Relaxed surfaces of InSbRb (P-3m1)

Miller indices refer to the conventional cell with roughly a = 4.8 Å, c = 12.0 Å. A slab's termination, or an adsorbate's site, needn't be the most stable one. Unless it was free, the lattice is the bulk crystal's, which may come from another functional.

A (0001) slab (2 In, 2 Rb and 2 Sb atoms), relaxed in r2SCAN+rVV10:
6
Lattice="4.6474 0 0 -2.3237 4.0247 0 0 0 25.4261" pbc="T T F"
Rb 0 2.683 8.009
Sb 2.324 1.342 10.23
In 0 0 11.312
In 0 0 14.114
Sb 0 2.683 15.196
Rb 2.324 1.342 17.417
